Relaxed structures from a DFT study of a vacancy of Sb beside a vacancy of Sb in free-standing monolayer antimonene (buckled honeycomb)

They can include metastable forms and reference structures, such as a clean host or a free molecule. Learned potentials proposed many of the starting structures, and made any amorphous part.

A slab (Sb70, charge +2, net moment 2 μB), relaxed in r2SCAN+rVV10:
70
Lattice="24.4254 0 0 -12.2127 21.153 0 0 0 18" pbc="T T F"
Sb 18.41 3.413 8.139
Sb 16.352 7.033 8.129
Sb 14.271 10.639 8.122
Sb 12.165 14.237 8.129
Sb 5.929 17.527 8.128
Sb 12.198 0.012 8.186
Sb 8.129 0.066 8.171
Sb 3.95 0.509 8.181
Sb -1.763 3.068 8.163
Sb 2.417 3.164 8.175
Sb 14.344 3.516 8.178
Sb 10.296 3.589 8.197
Sb 6.346 3.659 8.177
Sb -3.95 6.864 8.162
Sb 4.124 7.004 8.16
Sb 8.259 7.117 8.187
Sb 12.296 7.095 8.184
Sb 1.984 10.445 8.206
Sb -2.027 10.453 8.221
Sb -6.099 10.577 8.162
Sb 6.113 10.557 8.17
Sb 10.22 10.662 8.162
Sb -0.109 14.038 8.202
Sb 3.975 14.007 8.162
Sb 8.097 14.125 8.179
Sb -4.172 14.169 8.221
Sb -8.241 14.296 8.157
Sb -2.175 17.647 8.214
Sb 1.903 17.591 8.169
Sb 10.023 17.672 8.201
Sb -10.435 18.087 8.163
Sb 8.1 20.996 8.204
Sb 4.064 21.102 8.192
Sb 0.133 6.712 8.263
Sb -6.332 17.908 8.264
Sb 20.578 4.416 9.73
Sb 14.116 15.607 9.727
Sb 22.513 0.66 9.824
Sb 18.328 1.107 9.84
Sb 10.178 1.222 9.823
Sb 14.257 1.159 9.829
Sb 6.143 1.328 9.808
Sb 0.257 4.238 9.836
Sb 4.223 4.656 9.801
Sb 12.341 4.737 9.835
Sb 16.42 4.68 9.785
Sb -1.938 8.029 9.825
Sb 6.15 8.203 9.809
Sb 18.418 8.157 9.761
Sb 10.272 8.321 9.825
Sb 14.356 8.288 9.782
Sb -4.08 11.745 9.816
Sb 4.027 11.661 9.818
Sb 8.136 11.766 9.811
Sb 12.264 11.878 9.772
Sb 16.273 11.869 9.757
Sb 1.949 15.224 9.808
Sb 5.987 15.203 9.806
Sb 10.126 15.317 9.831
Sb -6.229 15.455 9.824
Sb 3.947 18.732 9.814
Sb 7.902 18.662 9.832
Sb -0.102 18.804 9.83
Sb 11.832 19.157 9.828
Sb -8.414 19.251 9.837
Sb 8.315 4.802 9.878
Sb 2.083 8.091 9.856
Sb -0.024 11.683 9.856
Sb -2.107 15.286 9.859
Sb -4.167 18.906 9.864

A slab (Sb70, charge +2), relaxed in r2SCAN+rVV10:
70
Lattice="24.4254 0 0 -12.2127 21.153 0 0 0 18" pbc="T T F"
Sb 18.422 3.439 7.85
Sb 5.924 17.507 7.781
Sb 1.88 17.573 7.837
Sb 12.19 0.028 7.929
Sb -3.939 6.866 7.911
Sb 16.349 7.057 7.906
Sb 14.272 10.648 7.945
Sb 3.953 13.97 7.895
Sb 8.092 14.074 7.942
Sb 12.175 14.225 7.93
Sb 10.04 17.652 7.947
Sb 8.127 21.016 7.914
Sb 4.057 21.117 7.861
Sb 8.132 0.105 8.02
Sb -1.684 3.036 7.962
Sb 14.343 3.546 7.953
Sb -2.039 10.479 8.019
Sb -6.101 10.602 7.968
Sb 10.22 10.631 8.043
Sb -0.136 14.028 7.953
Sb -4.199 14.199 8.025
Sb -8.251 14.329 7.974
Sb -2.198 17.646 7.957
Sb -10.454 18.137 7.961
Sb 3.915 0.683 8.121
Sb 10.287 3.613 8.104
Sb 0.182 6.768 8.065
Sb 12.279 7.103 8.065
Sb 1.985 10.407 8.06
Sb 6.093 10.507 8.052
Sb -6.349 17.962 8.065
Sb 8.244 7.087 8.205
Sb 4.065 6.87 8.293
Sb 6.294 3.701 8.367
Sb 18.332 1.119 9.522
Sb 14.304 1.159 9.546
Sb 20.606 4.41 9.468
Sb 16.47 4.696 9.537
Sb 18.448 8.159 9.538
Sb 5.988 15.231 9.502
Sb 1.967 15.25 9.516
Sb 14.106 15.651 9.532
Sb 3.967 18.735 9.454
Sb 7.886 18.665 9.507
Sb -0.061 18.8 9.531
Sb 22.476 0.65 9.636
Sb -1.93 8.034 9.599
Sb 14.405 8.309 9.608
Sb 4.03 11.708 9.638
Sb -4.071 11.78 9.629
Sb 8.141 11.784 9.648
Sb 12.297 11.899 9.608
Sb 16.287 11.9 9.578
Sb -2.082 15.313 9.628
Sb 10.117 15.311 9.592
Sb -6.231 15.516 9.639
Sb 11.801 19.13 9.641
Sb -8.425 19.32 9.635
Sb 10.246 1.202 9.652
Sb 0.158 4.347 9.725
Sb 12.413 4.741 9.686
Sb -0.016 11.713 9.653
Sb -4.134 18.907 9.654
Sb 6.182 1.244 9.778
Sb 2.011 8.143 9.816
Sb 6.143 8.232 9.787
Sb 10.325 8.346 9.755
Sb 8.429 4.805 9.91
Sb 2.492 2.593 9.973
Sb 4.405 4.757 10.219

A slab (Sb70, charge +1, net moment 1 μB), relaxed in r2SCAN+rVV10:
70
Lattice="24.4254 0 0 -12.2127 21.153 0 0 0 18" pbc="T T F"
Sb -1.746 3.049 8.147
Sb 18.413 3.421 8.101
Sb -3.936 6.857 8.147
Sb 16.351 7.035 8.11
Sb -6.091 10.582 8.149
Sb 14.271 10.636 8.112
Sb 3.953 13.985 8.133
Sb 8.092 14.099 8.146
Sb 12.172 14.228 8.103
Sb -8.24 14.31 8.144
Sb 5.916 17.511 8.05
Sb 1.881 17.574 8.127
Sb -10.442 18.11 8.139
Sb 8.102 21.002 8.15
Sb 4.048 21.105 8.138
Sb 12.188 0.01 8.188
Sb 8.143 0.063 8.208
Sb 3.982 0.516 8.17
Sb 2.444 3.182 8.175
Sb 14.335 3.524 8.181
Sb 4.13 7.013 8.221
Sb 12.289 7.091 8.218
Sb -2.02 10.448 8.237
Sb 1.975 10.436 8.232
Sb 6.107 10.543 8.2
Sb 10.223 10.646 8.188
Sb -0.12 14.027 8.207
Sb -4.17 14.171 8.232
Sb -2.184 17.637 8.222
Sb 10.032 17.66 8.154
Sb 10.294 3.595 8.265
Sb 6.359 3.669 8.252
Sb 0.149 6.705 8.278
Sb 8.264 7.112 8.271
Sb -6.329 17.922 8.269
Sb 20.586 4.403 9.698
Sb 18.427 8.153 9.731
Sb 16.278 11.877 9.73
Sb 5.99 15.211 9.734
Sb 14.11 15.623 9.694
Sb 3.959 18.73 9.727
Sb 7.897 18.658 9.744
Sb 22.491 0.653 9.805
Sb 18.326 1.109 9.774
Sb 10.206 1.216 9.85
Sb 14.279 1.161 9.797
Sb 6.152 1.317 9.834
Sb 0.27 4.213 9.828
Sb 4.221 4.659 9.843
Sb 16.44 4.689 9.754
Sb -1.933 8.014 9.822
Sb 14.379 8.297 9.771
Sb -4.08 11.743 9.813
Sb 4.03 11.677 9.813
Sb 8.15 11.779 9.806
Sb 12.287 11.887 9.758
Sb 1.963 15.232 9.77
Sb 10.129 15.309 9.779
Sb -6.234 15.466 9.816
Sb -0.083 18.798 9.802
Sb 11.82 19.145 9.804
Sb -8.425 19.27 9.822
Sb 12.376 4.748 9.861
Sb 8.34 4.809 9.95
Sb 2.078 8.094 9.886
Sb 6.163 8.223 9.861
Sb 10.306 8.337 9.866
Sb -0.021 11.687 9.865
Sb -2.1 15.287 9.86
Sb -4.16 18.9 9.874

A slab (Sb70, charge +1, net moment 1 μB), relaxed in r2SCAN+rVV10:
70
Lattice="24.4254 0 0 -12.2127 21.153 0 0 0 18" pbc="T T F"
Sb 5.938 17.522 7.824
Sb 1.904 17.584 7.831
Sb 12.202 0.034 7.904
Sb 8.137 0.116 7.945
Sb -1.677 3.042 7.939
Sb 18.429 3.435 7.864
Sb 14.353 3.547 7.95
Sb -3.932 6.865 7.876
Sb 16.349 7.047 7.885
Sb -6.094 10.594 7.889
Sb 14.266 10.642 7.897
Sb -0.113 14.032 7.892
Sb 3.972 13.977 7.894
Sb -4.186 14.19 7.927
Sb 12.167 14.234 7.885
Sb -8.248 14.322 7.874
Sb -2.175 17.653 7.877
Sb -10.453 18.144 7.882
Sb 4.072 21.12 7.889
Sb 3.904 0.68 8.043
Sb 0.177 6.77 8.027
Sb 12.278 7.105 8.042
Sb 2.002 10.416 8.015
Sb -2.029 10.47 7.957
Sb 6.091 10.496 8.049
Sb 10.217 10.638 8.019
Sb 8.09 14.081 7.95
Sb 10.036 17.666 7.957
Sb -6.343 17.956 7.96
Sb 8.137 21.024 7.952
Sb 10.289 3.617 8.06
Sb 8.242 7.098 8.178
Sb 6.278 3.709 8.315
Sb 4.066 6.857 8.263
Sb 20.616 4.421 9.445
Sb 14.123 15.653 9.437
Sb 18.334 1.129 9.544
Sb 14.287 1.165 9.537
Sb 16.462 4.7 9.528
Sb 18.446 8.168 9.478
Sb -4.079 11.777 9.534
Sb 16.29 11.901 9.481
Sb 1.951 15.243 9.48
Sb 5.984 15.223 9.511
Sb -2.095 15.31 9.528
Sb -6.233 15.506 9.518
Sb 3.953 18.74 9.469
Sb 7.9 18.675 9.537
Sb -0.083 18.8 9.483
Sb -4.145 18.903 9.544
Sb -8.417 19.31 9.535
Sb 22.526 0.663 9.621
Sb 10.225 1.206 9.594
Sb -1.94 8.039 9.55
Sb 14.393 8.31 9.566
Sb -0.025 11.711 9.579
Sb 4.017 11.696 9.614
Sb 8.136 11.769 9.629
Sb 12.296 11.903 9.554
Sb 10.13 15.307 9.573
Sb 11.839 19.15 9.598
Sb 6.172 1.241 9.694
Sb 0.164 4.351 9.681
Sb 12.392 4.74 9.651
Sb 10.314 8.346 9.721
Sb 2.004 8.143 9.758
Sb 6.131 8.206 9.766
Sb 2.475 2.557 9.904
Sb 8.412 4.798 9.853
Sb 4.381 4.726 10.176

A slab (Sb70, charge +1, net moment 3 μB), relaxed in r2SCAN+rVV10:
70
Lattice="24.4254 0 0 -12.2127 21.153 0 0 0 18" pbc="T T F"
Sb 10.074 17.627 7.927
Sb 5.988 17.573 8.011
Sb 8.115 21.118 7.983
Sb -1.896 3.348 8.085
Sb 18.349 3.489 8.061
Sb -4.013 6.986 8.134
Sb 16.308 7.041 8.133
Sb 14.262 10.587 8.141
Sb 4.023 14.041 8.143
Sb 8.128 14.104 8.094
Sb 12.221 14.125 8.076
Sb 1.944 17.596 8.134
Sb 4.03 21.128 8.089
Sb 14.274 3.523 8.17
Sb 0.069 6.961 8.242
Sb 12.232 7.059 8.207
Sb -2.032 10.54 8.209
Sb 2.022 10.519 8.238
Sb 6.092 10.541 8.215
Sb -6.093 10.573 8.167
Sb 10.185 10.586 8.156
Sb -4.112 14.137 8.227
Sb -0.051 14.074 8.199
Sb -8.154 14.167 8.177
Sb -2.114 17.636 8.241
Sb -10.16 17.751 8.15
Sb -0.028 21.15 8.208
Sb 8.133 0.021 8.318
Sb 4.152 0.139 8.306
Sb 10.218 3.544 8.293
Sb 4.061 6.983 8.328
Sb 8.17 7.045 8.289
Sb -6.186 17.748 8.301
Sb 6.195 3.554 8.415
Sb 2.207 3.029 8.922
Sb 12.03 19.307 9.074
Sb 8.043 18.762 9.585
Sb 22.313 1.008 9.693
Sb 18.322 1.143 9.681
Sb 20.429 4.56 9.693
Sb 16.356 4.681 9.748
Sb 12.224 11.798 9.747
Sb 6.074 15.272 9.703
Sb 10.185 15.337 9.666
Sb 14.173 15.356 9.75
Sb 4.02 18.772 9.701
Sb 14.272 1.168 9.785
Sb -2.028 8.15 9.813
Sb 14.297 8.242 9.784
Sb 18.356 8.175 9.759
Sb 10.224 8.278 9.844
Sb -4.088 11.741 9.819
Sb -0.018 11.729 9.841
Sb 4.059 11.734 9.83
Sb 8.154 11.778 9.774
Sb 16.274 11.773 9.776
Sb 2.011 15.258 9.777
Sb -0.032 18.793 9.82
Sb 10.216 1.189 9.906
Sb -0.026 4.574 9.852
Sb 12.298 4.723 9.854
Sb 2.022 8.196 9.914
Sb 6.118 8.218 9.898
Sb -6.166 15.322 9.858
Sb -2.062 15.272 9.852
Sb -4.106 18.823 9.931
Sb -8.278 18.957 9.916
Sb 6.129 1.196 10.017
Sb 8.253 4.746 9.983
Sb 4.17 4.699 10.073

A slab (Sb70), relaxed in r2SCAN+rVV10:
70
Lattice="24.4254 0 0 -12.2127 21.153 0 0 0 18" pbc="T T F"
Sb 18.417 3.408 8.144
Sb 16.347 7.032 8.129
Sb 14.264 10.64 8.14
Sb 12.203 0.003 8.201
Sb 8.139 0.054 8.167
Sb 3.938 0.504 8.154
Sb -1.749 3.05 8.162
Sb 2.41 3.153 8.157
Sb 14.345 3.516 8.195
Sb 10.301 3.59 8.22
Sb 6.346 3.663 8.175
Sb -3.94 6.862 8.15
Sb 4.122 7.019 8.173
Sb 8.262 7.126 8.228
Sb 12.287 7.095 8.213
Sb -2.019 10.457 8.238
Sb 1.984 10.451 8.231
Sb -6.092 10.586 8.157
Sb 6.11 10.562 8.213
Sb 10.22 10.664 8.211
Sb -0.101 14.042 8.231
Sb 3.971 14.002 8.197
Sb 8.096 14.12 8.225
Sb -4.166 14.172 8.244
Sb 12.165 14.239 8.164
Sb -8.239 14.308 8.165
Sb 5.93 17.521 8.165
Sb -2.171 17.64 8.231
Sb 1.901 17.584 8.192
Sb 10.028 17.67 8.249
Sb -10.445 18.106 8.169
Sb 8.107 20.994 8.243
Sb 4.065 21.098 8.213
Sb 0.135 6.705 8.267
Sb -6.337 17.91 8.275
Sb 20.586 4.416 9.705
Sb 18.418 8.154 9.725
Sb 16.274 11.868 9.735
Sb 14.121 15.62 9.721
Sb 22.528 0.667 9.84
Sb 18.324 1.121 9.841
Sb 10.18 1.221 9.807
Sb 14.258 1.167 9.82
Sb 6.138 1.323 9.766
Sb 0.263 4.218 9.819
Sb 4.217 4.65 9.771
Sb 12.351 4.738 9.835
Sb 16.425 4.686 9.767
Sb -1.943 8.016 9.807
Sb 2.076 8.082 9.847
Sb 6.149 8.201 9.818
Sb 10.283 8.322 9.845
Sb 14.357 8.284 9.772
Sb -4.088 11.737 9.806
Sb 4.022 11.658 9.828
Sb 8.142 11.763 9.836
Sb 12.274 11.875 9.786
Sb 1.954 15.227 9.813
Sb 5.987 15.2 9.817
Sb -6.237 15.458 9.819
Sb 3.945 18.735 9.81
Sb -0.102 18.804 9.822
Sb -4.173 18.91 9.849
Sb 11.846 19.173 9.846
Sb -8.427 19.269 9.823
Sb 8.318 4.798 9.871
Sb -0.025 11.68 9.856
Sb -2.107 15.287 9.859
Sb 10.135 15.307 9.854
Sb 7.906 18.665 9.85

A slab (Sb70), relaxed in r2SCAN+rVV10:
70
Lattice="24.4254 0 0 -12.2127 21.153 0 0 0 18" pbc="T T F"
Sb 3.966 13.999 8.119
Sb 5.928 17.526 8.093
Sb 1.892 17.59 8.129
Sb 12.198 0.017 8.199
Sb 8.143 0.062 8.184
Sb 3.945 0.508 8.159
Sb -1.753 3.054 8.166
Sb 2.415 3.157 8.154
Sb 18.413 3.422 8.163
Sb 14.344 3.527 8.23
Sb 6.356 3.665 8.2
Sb -3.947 6.862 8.177
Sb 4.128 7.015 8.162
Sb 16.346 7.035 8.178
Sb 8.272 7.12 8.249
Sb 1.978 10.446 8.183
Sb -2.029 10.454 8.227
Sb -6.096 10.581 8.184
Sb 6.116 10.554 8.171
Sb 14.269 10.636 8.173
Sb 10.231 10.655 8.212
Sb -0.111 14.039 8.178
Sb 8.103 14.114 8.169
Sb -4.174 14.169 8.234
Sb 12.173 14.234 8.157
Sb -8.24 14.303 8.179
Sb -2.178 17.644 8.203
Sb 10.032 17.67 8.211
Sb -10.441 18.105 8.17
Sb 8.108 21.005 8.216
Sb 4.059 21.112 8.186
Sb 10.306 3.595 8.262
Sb 0.131 6.703 8.259
Sb 12.295 7.094 8.259
Sb -6.339 17.914 8.272
Sb 20.59 4.411 9.725
Sb 1.956 15.227 9.742
Sb 5.981 15.2 9.739
Sb 14.116 15.621 9.726
Sb 3.944 18.726 9.75
Sb 22.519 0.665 9.833
Sb 18.321 1.11 9.826
Sb 10.186 1.214 9.832
Sb 14.263 1.155 9.824
Sb 6.137 1.321 9.785
Sb 0.266 4.22 9.816
Sb 4.214 4.657 9.775
Sb 16.428 4.684 9.807
Sb -1.934 8.023 9.81
Sb 2.078 8.092 9.822
Sb 6.145 8.214 9.808
Sb 18.423 8.158 9.764
Sb 14.359 8.29 9.821
Sb -4.081 11.744 9.811
Sb -0.018 11.687 9.816
Sb 4.021 11.666 9.766
Sb 8.133 11.771 9.8
Sb 12.269 11.882 9.797
Sb 16.276 11.873 9.764
Sb -2.098 15.288 9.826
Sb 10.121 15.307 9.817
Sb -6.233 15.462 9.819
Sb 7.896 18.657 9.797
Sb -0.097 18.795 9.787
Sb -4.168 18.902 9.844
Sb 11.834 19.166 9.832
Sb -8.426 19.271 9.825
Sb 12.355 4.739 9.882
Sb 8.317 4.803 9.907
Sb 10.28 8.331 9.87

A slab (Sb70), relaxed in HSE06:
70
Lattice="24.4802 0 0 -12.2401 21.2005 0 0 0 18" pbc="T T F"
Sb 8.17 0.07 8.127
Sb 3.967 0.532 8.095
Sb 2.441 3.168 8.095
Sb 6.385 3.684 8.133
Sb 4.143 7.039 8.109
Sb 3.976 14.034 8.116
Sb 1.9 17.632 8.129
Sb 5.939 17.566 8.135
Sb 12.238 0.021 8.18
Sb 22.721 3.019 8.22
Sb 18.462 3.42 8.227
Sb 14.393 3.537 8.25
Sb 10.346 3.613 8.225
Sb 0.13 6.699 8.247
Sb -3.956 6.86 8.214
Sb 16.391 7.05 8.218
Sb 8.303 7.15 8.21
Sb -2.04 10.468 8.221
Sb 1.979 10.466 8.155
Sb -6.115 10.602 8.207
Sb 6.136 10.589 8.154
Sb 10.261 10.696 8.226
Sb 14.303 10.668 8.206
Sb -0.115 14.07 8.154
Sb -4.193 14.202 8.218
Sb 8.12 14.154 8.204
Sb -8.275 14.345 8.197
Sb 12.193 14.281 8.202
Sb -2.185 17.686 8.167
Sb -6.37 17.967 8.242
Sb 13.976 18.171 8.207
Sb 4.075 21.159 8.227
Sb 12.337 7.12 8.263
Sb 10.039 17.713 8.278
Sb 8.117 21.042 8.291
Sb 6.163 1.341 9.709
Sb 4.242 4.671 9.7
Sb 4.024 11.684 9.733
Sb 1.949 15.257 9.717
Sb 14.145 15.678 9.745
Sb 10.205 1.224 9.776
Sb 14.283 1.158 9.825
Sb 0.308 4.21 9.79
Sb 20.652 4.412 9.765
Sb 16.464 4.695 9.839
Sb 8.34 4.819 9.843
Sb -1.922 8.036 9.802
Sb 2.093 8.101 9.773
Sb 6.161 8.23 9.753
Sb 18.472 8.179 9.787
Sb 10.3 8.349 9.848
Sb 14.391 8.313 9.835
Sb -0.017 11.712 9.78
Sb -4.084 11.778 9.797
Sb 8.144 11.791 9.798
Sb 12.295 11.914 9.816
Sb 16.316 11.912 9.777
Sb 5.979 15.226 9.753
Sb -2.108 15.329 9.784
Sb -6.245 15.519 9.792
Sb -0.11 18.841 9.753
Sb 3.937 18.762 9.766
Sb -4.182 18.959 9.783
Sb -8.442 19.36 9.783
Sb 22.555 0.645 9.905
Sb 18.351 1.106 9.88
Sb 12.378 4.752 9.863
Sb 10.134 15.338 9.858
Sb 7.896 18.689 9.851
Sb 11.837 19.207 9.898

A slab (Sb70, charge -1, net moment 1 μB), relaxed in r2SCAN+rVV10:
70
Lattice="24.4254 0 0 -12.2127 21.153 0 0 0 18" pbc="T T F"
Sb 2.006 10.47 8.142
Sb 4.022 14.031 8.1
Sb -0.069 14.06 8.1
Sb 1.95 17.614 8.091
Sb 6.008 17.566 8.093
Sb -2.143 17.651 8.137
Sb 12.201 0.026 8.173
Sb 8.104 0.056 8.175
Sb 3.905 0.366 8.236
Sb -1.835 3.215 8.166
Sb 2.268 3.197 8.238
Sb 18.391 3.465 8.194
Sb 6.247 3.605 8.235
Sb 0.073 6.79 8.23
Sb -4.004 6.936 8.199
Sb 4.101 6.987 8.18
Sb -2.04 10.485 8.166
Sb 6.126 10.55 8.184
Sb 18.306 10.57 8.22
Sb -4.153 14.143 8.165
Sb 8.14 14.11 8.191
Sb 12.195 14.192 8.211
Sb 16.215 14.214 8.202
Sb 10.122 17.682 8.186
Sb -6.293 17.818 8.226
Sb -10.348 17.953 8.162
Sb 4.078 21.142 8.175
Sb 8.167 21.073 8.173
Sb 14.315 3.535 8.254
Sb 10.256 3.577 8.266
Sb 16.319 7.043 8.255
Sb 8.226 7.092 8.272
Sb 12.266 7.082 8.311
Sb 10.221 10.629 8.268
Sb 14.259 10.611 8.263
Sb -0.011 11.715 9.739
Sb 4.028 11.696 9.744
Sb 1.981 15.245 9.688
Sb 6.023 15.236 9.735
Sb -2.071 15.284 9.737
Sb 3.993 18.749 9.725
Sb -0.067 18.79 9.734
Sb 22.556 0.809 9.751
Sb 14.262 1.145 9.814
Sb 18.359 1.117 9.807
Sb 6.084 1.249 9.812
Sb 10.171 1.181 9.811
Sb 0.17 4.369 9.827
Sb 20.539 4.507 9.759
Sb 4.126 4.638 9.815
Sb -1.969 8.109 9.792
Sb 2.05 8.131 9.793
Sb 6.108 8.212 9.819
Sb 18.401 8.184 9.827
Sb -4.059 11.758 9.774
Sb 8.124 11.774 9.829
Sb 16.29 11.842 9.832
Sb 10.148 15.337 9.826
Sb -6.174 15.393 9.791
Sb 14.176 15.537 9.765
Sb 8.001 18.724 9.76
Sb -4.145 18.862 9.789
Sb -8.343 19.113 9.819
Sb 11.983 19.129 9.753
Sb 12.299 4.708 9.901
Sb 16.392 4.673 9.85
Sb 8.242 4.755 9.904
Sb 10.229 8.293 9.909
Sb 14.319 8.263 9.898
Sb 12.246 11.855 9.865

A slab (Sb70, charge -1, net moment 1 μB), relaxed in HSE06:
70
Lattice="24.4802 0 0 -12.2401 21.2005 0 0 0 18" pbc="T T F"
Sb 6.006 17.599 8.042
Sb -0.078 14.088 8.104
Sb 4.018 14.053 8.079
Sb 1.939 17.652 8.077
Sb 10.139 17.721 8.14
Sb 8.179 21.118 8.136
Sb 12.219 0.033 8.19
Sb 8.119 0.068 8.225
Sb -1.821 3.194 8.168
Sb 18.438 3.473 8.185
Sb -4.005 6.943 8.202
Sb 4.119 6.998 8.226
Sb -2.045 10.501 8.178
Sb 2.006 10.482 8.155
Sb 6.139 10.564 8.195
Sb 18.349 10.594 8.224
Sb 8.154 14.132 8.159
Sb -4.168 14.177 8.178
Sb 12.227 14.229 8.192
Sb -8.23 14.259 8.204
Sb -2.161 17.695 8.153
Sb -10.384 18.024 8.168
Sb 4.077 21.194 8.153
Sb 3.935 0.4 8.258
Sb 2.313 3.21 8.253
Sb 14.346 3.547 8.271
Sb 6.275 3.622 8.302
Sb 10.277 3.589 8.32
Sb 0.084 6.788 8.254
Sb 8.248 7.105 8.322
Sb 12.294 7.098 8.337
Sb 16.359 7.059 8.262
Sb 14.292 10.637 8.265
Sb 10.245 10.65 8.277
Sb -6.318 17.878 8.252
Sb 22.58 0.782 9.739
Sb 20.598 4.5 9.738
Sb -0.013 11.74 9.734
Sb 4.034 11.726 9.728
Sb -2.079 15.319 9.733
Sb 1.985 15.279 9.664
Sb 6.033 15.272 9.682
Sb 14.198 15.588 9.742
Sb -0.068 18.831 9.725
Sb 4.003 18.788 9.678
Sb 8.006 18.756 9.695
Sb 11.969 19.164 9.74
Sb 14.301 1.143 9.805
Sb 18.4 1.109 9.768
Sb 10.203 1.182 9.842
Sb 0.184 4.35 9.825
Sb 16.441 4.682 9.841
Sb -1.97 8.117 9.79
Sb 2.053 8.146 9.808
Sb 6.125 8.243 9.845
Sb 18.449 8.2 9.815
Sb -4.07 11.783 9.769
Sb 8.14 11.811 9.812
Sb 12.276 11.895 9.847
Sb 16.327 11.876 9.817
Sb -6.195 15.435 9.789
Sb 10.161 15.379 9.775
Sb -4.159 18.904 9.807
Sb -8.38 19.183 9.822
Sb 6.101 1.259 9.859
Sb 4.14 4.652 9.857
Sb 12.341 4.724 9.922
Sb 10.263 8.323 9.925
Sb 14.359 8.289 9.895
Sb 8.274 4.776 9.958

A slab (Sb70, charge -2), relaxed in r2SCAN+rVV10:
70
Lattice="24.4254 0 0 -12.2127 21.153 0 0 0 18" pbc="T T F"
Sb 20.462 0.001 8.037
Sb -0.046 14.077 8.023
Sb 4.056 14.05 8.004
Sb 1.981 17.64 8.011
Sb 6.078 17.609 7.957
Sb 10.235 17.712 8.041
Sb 16.288 0.032 8.095
Sb -1.876 3.356 8.135
Sb -2.05 10.505 8.118
Sb 2.026 10.473 8.111
Sb -4.139 14.127 8.126
Sb 8.176 14.088 8.095
Sb -2.132 17.67 8.128
Sb -10.245 17.845 8.143
Sb 12.175 0.048 8.196
Sb 18.366 3.511 8.166
Sb -4.047 7.006 8.195
Sb 6.135 10.518 8.183
Sb 18.289 10.56 8.244
Sb -8.166 14.146 8.206
Sb 12.227 14.148 8.173
Sb 8.047 0.058 8.309
Sb 14.267 3.544 8.302
Sb 0.04 6.859 8.251
Sb 4.08 6.936 8.291
Sb 16.289 7.048 8.317
Sb 10.209 10.582 8.3
Sb 14.252 10.584 8.319
Sb -6.252 17.757 8.264
Sb 3.889 0.224 8.381
Sb 2.143 3.258 8.365
Sb 6.145 3.542 8.421
Sb 10.189 3.551 8.395
Sb 8.178 7.042 8.388
Sb 12.234 7.06 8.403
Sb 2.016 15.263 9.592
Sb 6.073 15.279 9.604
Sb 4.059 18.769 9.606
Sb 8.103 18.777 9.589
Sb 22.564 0.953 9.655
Sb 18.411 1.111 9.698
Sb 20.496 4.572 9.738
Sb -0.003 11.742 9.669
Sb 4.041 11.742 9.684
Sb -4.042 11.766 9.743
Sb -2.043 15.274 9.679
Sb 10.169 15.383 9.706
Sb 14.208 15.461 9.749
Sb -0.022 18.777 9.699
Sb 12.104 19.056 9.664
Sb 14.285 1.12 9.805
Sb -2.013 8.181 9.784
Sb 2.023 8.179 9.819
Sb 8.114 11.806 9.8
Sb -6.132 15.318 9.798
Sb -4.12 18.81 9.839
Sb 10.173 1.137 9.908
Sb 0.066 4.485 9.873
Sb 16.376 4.656 9.872
Sb 6.075 8.238 9.892
Sb 18.386 8.201 9.864
Sb 16.299 11.82 9.871
Sb 12.222 11.851 9.876
Sb -8.3 18.962 9.884
Sb 6.006 1.171 9.982
Sb 4.017 4.617 9.97
Sb 8.173 4.718 10.043
Sb 12.266 4.685 9.989
Sb 10.193 8.278 9.985
Sb 14.294 8.252 9.971

A slab (Sb70, charge -2, net moment 2 μB), relaxed in r2SCAN+rVV10:
70
Lattice="24.4254 0 0 -12.2127 21.153 0 0 0 18" pbc="T T F"
Sb 4.05 14.05 8.041
Sb 1.983 17.631 8.039
Sb 6.074 17.607 8.022
Sb 16.284 0.025 8.125
Sb -2.049 10.511 8.144
Sb 2.02 10.486 8.121
Sb -4.132 14.121 8.145
Sb -0.043 14.076 8.055
Sb 8.165 14.087 8.127
Sb -2.12 17.659 8.12
Sb 10.196 17.692 8.133
Sb 8.208 21.135 8.131
Sb 12.189 0.042 8.191
Sb 8.091 0.06 8.236
Sb 3.954 0.225 8.229
Sb -1.91 3.317 8.182
Sb 2.172 3.306 8.228
Sb 18.371 3.505 8.219
Sb 0.033 6.866 8.211
Sb 4.099 6.977 8.236
Sb 20.374 6.987 8.227
Sb 6.133 10.532 8.196
Sb 12.223 14.157 8.223
Sb 16.24 14.151 8.23
Sb -6.248 17.746 8.212
Sb -10.295 17.841 8.184
Sb 14.276 3.546 8.304
Sb 6.178 3.565 8.305
Sb 16.291 7.047 8.326
Sb 10.211 10.592 8.308
Sb 14.251 10.584 8.328
Sb 18.292 10.561 8.26
Sb 10.209 3.556 8.356
Sb 8.186 7.063 8.358
Sb 12.236 7.065 8.389
Sb 2.013 15.262 9.63
Sb 6.064 15.267 9.649
Sb 4.042 18.77 9.648
Sb -0.002 11.739 9.697
Sb 4.036 11.734 9.709
Sb -2.044 15.281 9.698
Sb -0.029 18.78 9.706
Sb 8.074 18.763 9.687
Sb 22.51 0.947 9.755
Sb 14.272 1.126 9.814
Sb 18.37 1.111 9.762
Sb 0.117 4.478 9.81
Sb 20.494 4.577 9.794
Sb -1.99 8.169 9.788
Sb 2.026 8.163 9.787
Sb -4.044 11.766 9.77
Sb 8.113 11.796 9.818
Sb -6.129 15.343 9.791
Sb 10.148 15.352 9.765
Sb 14.213 15.462 9.797
Sb -4.128 18.825 9.788
Sb -8.274 19.013 9.811
Sb 12.075 19.019 9.759
Sb 10.176 1.146 9.877
Sb 6.037 1.193 9.86
Sb 4.051 4.63 9.857
Sb 16.366 4.663 9.894
Sb 6.081 8.236 9.88
Sb 18.379 8.202 9.881
Sb 12.225 11.841 9.898
Sb 16.295 11.815 9.883
Sb 8.173 4.717 9.978
Sb 12.263 4.69 9.973
Sb 14.288 8.248 9.971
Sb 10.195 8.276 9.975
